Relaxed structures: R-3m KErTe2(11-20) on P42/mmc PtS(112)

2 cells of KErTe2(11-20) on 3 of PtS(112), with [2-201] along [20-1]; the film is strained by −3.2% and −3.9% in the plane and +2.5% along its normal. The learned potential PET-MAD placed the film on the substrate, for up to three pairs of terminations. DFT then relaxed up to 6 Å on each side of the interface, with the rest of the substrate held and the rest of the film rigid, and the same atoms of each slab alone.

The interface (18 Er, 18 K, 72 Pt, 72 S and 36 Te atoms), relaxed in r2SCAN+rVV10:
216
Lattice="4.9164 7.8512 0 -9.8329 7.8512 0 0 0 56" pbc="T T F"
S 0.08 3.811 7.068
S -7.472 7.736 7.078
S -2.556 7.736 7.078
S 2.361 7.736 7.078
S -4.837 11.662 7.068
S 0.08 11.662 7.068
Pt 1.019 1.764 7.382
Pt -3.489 5.686 7.381
Pt 1.428 5.686 7.381
Pt -3.898 9.615 7.382
Pt 1.019 9.615 7.382
Pt -3.489 13.537 7.381
Pt -1.291 4.387 8.86
Pt -6.091 8.314 8.862
Pt -1.174 8.314 8.862
Pt 3.742 8.314 8.862
Pt -6.207 12.238 8.86
Pt -1.291 12.238 8.86
S -2.43 2.387 8.961
S -4.952 6.31 8.964
S -0.036 6.31 8.964
S -7.346 10.238 8.961
S -2.43 10.238 8.961
S -4.952 14.161 8.964
S 0.01 0.881 10.844
S -2.47 4.805 10.843
S 2.446 4.805 10.843
S -4.907 8.732 10.844
S 0.01 8.732 10.844
S -2.47 12.656 10.843
Pt 1.26 2.822 10.87
Pt -3.722 6.747 10.871
Pt 1.195 6.746 10.871
Pt -3.656 10.673 10.87
Pt 1.26 10.673 10.87
Pt -3.722 14.598 10.871
Pt -1.229 1.308 12.745
S 0 3.27 12.745
Pt -6.145 5.233 12.745
Pt -1.229 5.233 12.745
S -7.375 7.196 12.745
S -2.458 7.196 12.745
S 2.458 7.196 12.745
Pt -6.145 9.159 12.745
Pt -1.229 9.159 12.745
S -4.916 11.122 12.745
S 0 11.122 12.745
Pt -6.145 13.084 12.745
Pt -3.687 3.694 14.662
Pt 1.229 3.694 14.662
S -4.916 5.657 14.662
S 0 5.657 14.662
Pt -8.604 7.62 14.662
Pt -3.687 7.62 14.662
Pt 1.229 7.619 14.662
S -7.375 9.582 14.662
S -2.458 9.582 14.662
S 2.458 9.582 14.662
Pt -3.687 11.545 14.662
S -4.916 13.508 14.662
S 0 0.192 16.579
Pt -1.229 2.155 16.579
S -2.458 4.117 16.579
S 2.458 4.117 16.579
Pt -6.145 6.08 16.579
Pt -1.229 6.08 16.579
Pt 3.687 6.08 16.579
S -4.916 8.043 16.579
S 0 8.043 16.579
Pt -6.145 10.006 16.579
Pt -1.229 10.006 16.579
S -2.458 11.969 16.579
S 0 2.578 18.495
Pt -3.687 4.541 18.495
Pt 1.229 4.541 18.495
S -7.375 6.504 18.495
S -2.458 6.504 18.495
S 2.458 6.504 18.495
Pt -8.604 8.466 18.495
Pt -3.687 8.466 18.495
Pt 1.229 8.466 18.495
S -4.916 10.429 18.495
S 0 10.429 18.495
Pt -3.687 12.392 18.495
Pt -1.229 3.001 20.412
S -4.916 4.964 20.412
S 0 4.964 20.412
Pt -6.145 6.927 20.412
Pt -1.229 6.927 20.412
Pt 3.687 6.927 20.412
S -7.375 8.89 20.412
S -2.458 8.89 20.412
S 2.458 8.89 20.412
Pt -6.145 10.853 20.412
Pt -1.229 10.853 20.412
S -4.916 12.815 20.412
S -2.458 3.425 22.328
Pt -3.687 5.388 22.328
Pt 1.229 5.388 22.328
S -4.916 7.351 22.328
S 0 7.351 22.328
Pt -8.604 9.313 22.328
Pt -3.687 9.313 22.328
Pt 1.229 9.313 22.328
S -7.375 11.276 22.328
S -2.458 11.276 22.328
Pt -3.687 13.239 22.328
S -4.916 15.202 22.328
S 0.003 1.905 24.227
Pt -1.218 3.866 24.216
S -2.472 5.816 24.244
S 2.505 5.816 24.2
Pt -1.241 7.779 24.239
Pt 3.697 7.802 24.208
S -0.001 9.749 24.244
Pt -6.163 7.751 24.279
S -4.915 9.708 24.276
Pt -6.129 11.682 24.263
Pt -1.247 11.706 24.253
S -2.499 13.654 24.29
S -0.001 4.286 26.109
Pt 1.323 6.215 26.133
S -2.471 8.186 26.128
S 2.49 8.257 26.106
Pt 1.183 2.264 26.173
S -4.947 4.299 26.162
Pt -3.722 6.243 26.169
S -7.392 8.157 26.216
Pt -3.638 10.136 26.198
Pt 1.237 10.219 26.155
S -4.916 12.083 26.194
Pt -3.801 14.084 26.192
Pt -0.94 8.558 27.749
Pt -6.453 12.57 27.831
S -5.251 14.492 28.04
S 0.203 6.659 28.052
Pt -6.057 8.614 28.081
S -2.288 10.432 28.116
S -7.426 10.512 28.072
S -2.54 2.886 28.155
Pt -0.95 4.637 28.191
S -4.834 6.61 28.174
Pt 3.417 8.639 28.165
Pt -1.149 12.422 28.156
K -8.469 7.631 30.075
K -2.403 7.001 30.164
Er 0.513 10.839 30.312
Te -4.82 9.298 30.383
Te 0.087 4.68 30.628
Er -7.082 11.144 30.681
Te -1.917 12.692 30.656
Te 2.972 8.865 30.757
Te -0.894 9.203 32.514
Te -3.351 4.647 32.63
Er -3.37 10.898 32.584
Te -5.747 12.745 32.735
Er -0.92 2.923 32.825
K 1.438 6.888 32.788
K -5.683 7.037 32.821
Te -8.158 9.315 32.823
K -2.108 6.976 34.888
Er 0.318 10.879 34.921
Te -2.144 12.554 34.901
Te 0.307 4.715 35.017
Te 2.768 9.16 35.034
Te -4.511 9.27 34.959
Er -6.987 10.973 35
K -4.525 14.869 34.98
Er -0.878 3.057 37.223
Te -3.359 4.737 37.222
K -5.794 6.985 37.223
K 1.581 6.985 37.223
Te -8.229 9.23 37.224
Te -0.855 9.23 37.224
Er -3.336 10.908 37.223
Te -5.818 12.588 37.222
Te 0.328 4.737 39.49
K -2.106 6.985 39.491
Te -4.542 9.23 39.492
Te 2.833 9.23 39.492
Er -7.023 10.908 39.492
Er 0.351 10.908 39.492
Te -2.13 12.588 39.49
K -4.565 14.836 39.491
Er -0.878 3.057 41.76
Te -3.359 4.737 41.759
K -5.794 6.985 41.76
K 1.581 6.985 41.76
Te -8.229 9.23 41.761
Te -0.855 9.23 41.761
Er -3.336 10.908 41.76
Te -5.818 12.588 41.759
Te 0.328 4.737 44.028
K -2.106 6.985 44.029
Te -4.542 9.23 44.029
Te 2.833 9.23 44.029
Er -7.023 10.908 44.029
Er 0.351 10.908 44.029
Te -2.13 12.588 44.028
K -4.565 14.836 44.029
Te -3.272 4.863 46.252
Te -8.315 9.104 46.253
Te -0.94 9.104 46.253
Te -5.731 12.714 46.252
K -5.791 6.986 46.417
K 1.584 6.986 46.417
Er -0.877 3.059 46.479
Er -3.335 10.91 46.479
Er -7.021 10.907 48.157
Er 0.354 10.907 48.157
Te 0.466 4.67 48.744
Te -1.992 12.522 48.744
Te -4.674 9.295 48.753
Te 2.701 9.295 48.753
K -2.102 6.984 48.875
K -4.56 14.836 48.875

The strained slab of R-3m KErTe2(11-20) alone (18 Er, 18 K and 36 Te atoms), relaxed in r2SCAN+rVV10:
72
Lattice="4.9164 7.8512 0 -9.8329 7.8512 0 0 0 32" pbc="T T F"
K -2.086 6.929 6.627
K -4.543 14.781 6.627
Te 0.516 4.569 6.786
Te -4.686 9.293 6.785
Te 2.689 9.29 6.786
Te -1.941 12.421 6.786
Er -7.001 10.856 7.458
Er 0.374 10.855 7.457
Er -0.856 3.004 9.03
Er -3.314 10.857 9.03
K -5.77 6.931 9.072
K 1.602 6.93 9.073
Te -3.246 4.799 9.312
Te -8.297 9.06 9.312
Te -0.924 9.06 9.311
Te -5.705 12.651 9.312
Te 0.35 4.661 11.435
Te -4.52 9.198 11.434
Te 2.854 9.198 11.434
Te -2.108 12.513 11.435
Er -7.001 10.855 11.529
Er 0.373 10.855 11.529
K -2.084 6.93 11.586
K -4.543 14.781 11.587
Er -0.856 3.004 13.732
Te -3.338 4.684 13.731
K -5.772 6.932 13.732
K 1.602 6.932 13.732
Te -8.208 9.177 13.733
Te -0.833 9.177 13.733
Er -3.314 10.855 13.732
Te -5.796 12.535 13.731
Te 0.349 4.684 16
K -2.085 6.932 16.001
Te -4.52 9.177 16.002
Te 2.854 9.177 16.002
Er -7.002 10.855 16.001
Er 0.373 10.855 16.001
Te -2.109 12.535 16
K -4.543 14.783 16.001
Er -0.856 3.004 18.27
Te -3.338 4.684 18.268
K -5.772 6.932 18.27
K 1.602 6.932 18.27
Te -8.208 9.177 18.27
Te -0.833 9.177 18.27
Er -3.314 10.855 18.27
Te -5.796 12.535 18.268
Te 0.349 4.684 20.537
K -2.085 6.932 20.538
Te -4.52 9.177 20.539
Te 2.854 9.177 20.539
Er -7.002 10.855 20.538
Er 0.373 10.855 20.538
Te -2.109 12.535 20.537
K -4.543 14.783 20.538
Te -3.251 4.809 22.762
Te -8.293 9.051 22.762
Te -0.918 9.051 22.762
Te -5.709 12.661 22.762
K -5.769 6.933 22.926
K 1.605 6.933 22.926
Er -0.856 3.006 22.988
Er -3.314 10.857 22.988
Er -7 10.854 24.667
Er 0.375 10.854 24.667
Te 0.488 4.617 25.253
Te -4.653 9.242 25.262
Te 2.722 9.242 25.262
Te -1.971 12.469 25.253
K -2.08 6.931 25.384
K -4.539 14.783 25.384
